Relaxed point defects in Zr2ON2 (C2/m)

Each is one defect in a periodic cell, named by the atoms that it adds and removes. Nearby atoms may have rearranged, and its site needn't be the most stable one. Unless it was free, the lattice is the bulk crystal's, which may come from another functional.

One interstitial B atom (BN30O15Zr30, charge +1), loosely relaxed in r2SCAN:
76
Lattice="5.353 1.648 8.105 1.4864 6.592 -8.0986 -6.8394 8.24 -0.0064" pbc="T T T"
Zr -2.934 11.657 -6.995
Zr 0.793 8.226 -6.531
N -4.103 13.174 -5.761
N 0.518 6.594 -5.324
N 0.514 9.921 -5.334
O -1.913 8.239 -5.007
O -2.067 11.441 -4.899
Zr 2.569 6.616 -4.242
Zr -4.286 11.505 -4.228
Zr -1.221 13.179 -3.997
Zr -1.007 6.596 -3.87
Zr -1.068 9.883 -3.84
O -3.406 13.166 -3.092
O 3.384 8.287 -3.024
O -3.418 9.834 -3.043
N 0.989 3.285 -2.757
N 1.005 6.59 -2.789
N 0.992 9.911 -2.798
N -1.285 4.98 -2.275
N -1.275 8.22 -2.281
N -1.303 11.499 -2.281
N -1.345 14.842 -2.323
Zr 0.78 4.952 -1.554
Zr 0.804 8.252 -1.584
Zr 0.743 11.58 -1.626
Zr -6.067 9.842 -1.549
Zr -2.559 6.603 -1.257
Zr 4.401 8.267 -1.064
Zr -2.418 13.165 -1.081
Zr -2.402 9.845 -1.037
N -4.519 6.578 -0.433
N 2.454 4.881 -0.251
N -4.357 9.837 -0.259
N 2.458 11.6 -0.294
N 2.444 8.309 -0.248
O 0.014 0.044 0.025
O -0.057 3.356 -0.019
O -0.051 9.83 -0.043
O -0.027 13.168 -0.047
O 0.278 6.589 0.051
N 4.424 6.6 0.268
N 4.467 9.947 0.292
N -2.368 11.49 0.287
N -2.385 5.237 0.4
N -2.395 7.939 0.398
Zr 2.462 6.6 1.027
Zr 2.561 3.237 1.083
Zr -4.432 8.108 1.094
Zr 2.545 9.958 1.064
B -2.436 6.587 1.258
Zr -0.536 4.869 1.494
Zr -0.535 8.306 1.462
Zr 6.088 6.586 1.561
Zr -0.695 11.552 1.553
N 1.298 1.677 2.345
N 1.305 11.52 2.32
N 1.335 4.995 2.41
N -1.412 6.593 2.399
N 1.332 8.191 2.376
N -0.98 9.856 2.736
N -0.983 13.165 2.786
O 3.419 3.301 3.116
O 3.47 6.591 3.117
O -3.562 8.323 3.183
Zr 1.059 9.897 3.816
Zr 1.086 3.302 3.859
Zr 1.251 6.571 3.896
Zr -2.554 9.894 4.24
Zr 4.325 4.931 4.296
O 1.978 8.261 4.945
O 2.026 4.967 5.071
N -0.545 6.574 5.083
N -0.514 9.885 5.276
N 4.084 3.299 5.81
Zr -0.811 8.192 6.417
Zr 2.95 5.01 7.097

One interstitial B atom (BN30O15Zr30, charge +2, atomic moments summing to 0.6 μB), loosely relaxed in r2SCAN:
76
Lattice="5.353 1.648 8.105 1.4864 6.592 -8.0986 -6.8394 8.24 -0.0064" pbc="T T T"
Zr -2.981 11.617 -7.025
Zr 0.786 8.216 -6.527
N -4.084 13.174 -5.779
N 0.523 6.583 -5.322
N 0.514 9.913 -5.331
O -1.903 8.235 -5.003
O -2.065 11.474 -4.925
Zr 2.576 6.605 -4.244
Zr -4.28 11.518 -4.228
Zr -1.003 6.596 -3.879
Zr -1.077 9.895 -3.858
Zr -1.193 13.178 -3.938
O -3.403 9.848 -3.057
O -3.4 13.169 -3.086
O 3.4 8.274 -3.042
N 0.986 3.293 -2.759
N 1.002 6.592 -2.792
N 0.986 9.904 -2.797
N -1.302 4.982 -2.255
N -1.293 8.219 -2.266
N -1.301 11.505 -2.286
N -1.333 14.835 -2.327
Zr 0.77 4.961 -1.553
Zr 0.788 8.243 -1.58
Zr -6.081 9.854 -1.556
Zr 0.745 11.572 -1.623
Zr -2.565 6.604 -1.271
Zr 4.388 8.262 -1.072
Zr -2.395 9.859 -1.055
Zr -2.441 13.169 -1.071
N -4.52 6.579 -0.412
N -4.352 9.842 -0.269
N 2.467 11.593 -0.291
N 2.439 4.88 -0.241
N 2.436 8.309 -0.249
O 0.05 0.043 0.034
O -0.094 3.359 -0.025
O -0.078 9.834 -0.049
O 0.013 13.161 -0.022
O 0.273 6.592 0.053
N 4.424 6.6 0.268
N 4.472 9.927 0.289
N -2.367 11.501 0.28
N -2.404 5.263 0.434
N -2.412 7.916 0.43
Zr 2.454 6.601 1.028
Zr 2.57 3.239 1.09
Zr -4.478 8.15 1.063
Zr 2.557 9.952 1.07
B -2.315 6.59 1.207
Zr -0.522 4.842 1.498
Zr -0.518 8.335 1.464
Zr 6.099 6.584 1.553
Zr -0.701 11.559 1.555
N 1.302 1.674 2.331
N 1.306 11.518 2.315
N 1.33 4.997 2.422
N -1.427 6.595 2.393
N 1.331 8.19 2.381
N -0.981 9.861 2.741
N -0.975 13.173 2.786
O 3.426 3.305 3.112
O 3.466 6.591 3.138
O -3.558 8.291 3.162
Zr 1.054 9.902 3.823
Zr 1.083 3.295 3.869
Zr 1.254 6.569 3.909
Zr -2.563 9.889 4.23
Zr 4.331 4.928 4.281
O 1.949 8.268 4.956
O 2.014 4.956 5.08
N -0.548 6.573 5.093
N -0.519 9.894 5.278
N 4.074 3.304 5.815
Zr -0.799 8.202 6.423
Zr 2.964 4.986 7.083

One interstitial B atom (BN60O30Zr60, charge +3), relaxed in r2SCAN:
151
Lattice="-5.353 8.24 -8.105 -5.353 -8.24 -8.105 -13.6787 0 -0.0128" pbc="T T T"
N -19.954 0.03 -15.927
Zr -21.918 0.005 -15.165
Zr -18.251 0.04 -14.655
N -9.407 -1.645 -13.877
N -16.24 0.034 -13.877
N -9.423 1.644 -13.901
N -11.724 -0.005 -13.471
N -18.552 1.708 -13.451
N -18.515 -1.611 -13.433
O -14.144 -1.639 -13.091
O -21.002 -0.014 -13.125
O -14.151 1.688 -13.13
Zr -9.658 -3.305 -12.4
Zr -9.669 0.009 -12.397
Zr -16.474 1.674 -12.375
Zr -9.638 3.286 -12.378
Zr -16.457 -1.624 -12.35
Zr -13.272 -3.306 -11.985
Zr -20.058 -1.646 -11.991
Zr -13.289 0.024 -11.976
Zr -20.134 1.631 -12.001
Zr -13.225 3.295 -11.939
O -8.754 -4.951 -11.2
O -15.555 -3.284 -11.203
O -15.54 0.017 -11.202
O -8.771 1.648 -11.193
O -15.558 3.29 -11.16
O -8.717 4.961 -11.223
O -9.001 -1.648 -11.077
N -11.238 -3.357 -10.958
N -11.247 0.057 -10.957
N -18.051 4.917 -11.027
N -18.051 -4.943 -10.907
N -18.033 -1.649 -10.897
N -18.043 1.634 -10.923
N -11.194 3.317 -10.885
N -20.364 -3.258 -10.46
N -20.356 -0.028 -10.465
N -13.503 -4.939 -10.405
N -13.496 1.652 -10.406
N -20.319 3.278 -10.44
N -13.487 4.955 -10.426
N -13.46 -1.65 -10.333
Zr -11.344 -1.656 -9.835
Zr -18.328 -6.588 -9.681
Zr -11.47 -4.952 -9.664
Zr -18.348 -3.314 -9.696
Zr -18.342 0.012 -9.698
Zr -11.463 1.661 -9.676
Zr -18.286 3.279 -9.703
Zr -18.287 6.575 -9.715
Zr -11.484 4.94 -9.644
Zr -14.69 -6.588 -9.191
Zr -7.819 -4.932 -9.183
Zr -14.642 -3.313 -9.191
Zr -7.9 -1.64 -9.224
Zr -14.607 0.02 -9.161
Zr -7.822 1.659 -9.199
Zr -14.626 3.3 -9.145
Zr -7.827 4.948 -9.142
Zr -14.622 6.609 -9.135
N -16.623 -3.306 -8.454
N -16.594 0.013 -8.462
N -16.643 -6.586 -8.396
N -9.775 -4.917 -8.366
N -9.776 1.637 -8.373
N -16.612 3.307 -8.404
N -9.784 4.959 -8.374
N -16.618 6.595 -8.401
N -9.884 -1.601 -8.286
O -12.289 0.05 -8.206
O -19.038 4.956 -8.18
O -12.147 -6.537 -8.058
O -5.393 -4.93 -8.131
O -12.158 -3.297 -8.134
O -18.918 -1.631 -8.078
O -19.015 1.657 -8.14
O -12.193 3.308 -8.106
O -12.215 6.622 -8.108
N -7.768 -6.589 -7.866
N -7.765 -3.249 -7.859
N -7.721 -0.011 -7.87
N -7.764 6.603 -7.852
N -14.614 -4.943 -7.843
N -14.6 1.644 -7.821
N -7.769 3.294 -7.837
N -14.588 4.952 -7.813
N -14.643 -1.728 -7.512
Zr -16.872 -1.619 -7.189
Zr -9.726 -6.591 -7.064
Zr -16.58 -4.934 -7.073
Zr -16.565 1.648 -7.065
Zr -16.546 4.951 -7.057
Zr -9.69 -3.306 -7.005
Zr -9.597 0.058 -6.997
Zr -9.726 3.311 -7.036
Zr -9.711 6.606 -7.034
Zr -12.47 -1.52 -6.846
Zr -6.082 -6.599 -6.57
Zr -12.924 -4.908 -6.58
Zr -6.05 3.301 -6.576
Zr -6.05 6.597 -6.59
Zr -6.115 -3.312 -6.523
Zr -6.085 0.026 -6.523
Zr -12.917 1.693 -6.532
Zr -12.889 4.977 -6.539
B -14.625 -2.208 -6.139
N -4.089 -3.289 -5.799
N -4.064 -0.01 -5.799
N -10.883 1.662 -5.784
N -4.04 3.29 -5.792
N -10.878 4.962 -5.777
N -10.95 -4.831 -5.71
N -10.82 -1.698 -5.665
N -13.604 -3.078 -5.63
N -13.113 -0.048 -5.41
N -6.352 4.95 -5.371
N -6.34 -4.964 -5.324
N -6.341 -1.637 -5.314
N -6.333 1.674 -5.321
N -13.181 3.327 -5.32
O -15.583 -1.703 -5.208
O -15.595 1.637 -5.058
O -15.686 -4.967 -5.009
O -8.717 -3.303 -5.004
O -8.737 0.015 -5.015
O -8.786 3.299 -5.008
O -15.643 4.971 -5.018
Zr -11.133 0.018 -4.262
Zr -4.277 1.655 -4.251
Zr -11.11 3.313 -4.251
Zr -4.329 -1.657 -4.244
Zr -10.934 -3.287 -4.121
Zr -14.669 0.029 -3.879
Zr -14.769 3.304 -3.885
Zr -14.788 -3.356 -3.777
Zr -7.87 -1.631 -3.822
Zr -7.892 1.658 -3.838
O -3.376 -0.033 -3.14
O -10.241 1.653 -3.098
O -10.213 -1.614 -3.031
N -5.847 -1.645 -2.768
N -12.692 0.007 -2.816
N -5.837 1.641 -2.779
N -14.954 -1.648 -2.408
N -14.971 1.633 -2.379
N -8.123 0.021 -2.316
Zr -6.122 0 -1.549
Zr -2.468 0.002 -1.097
N -4.426 0.007 -0.278
O -13.687 -0.017 -0.057
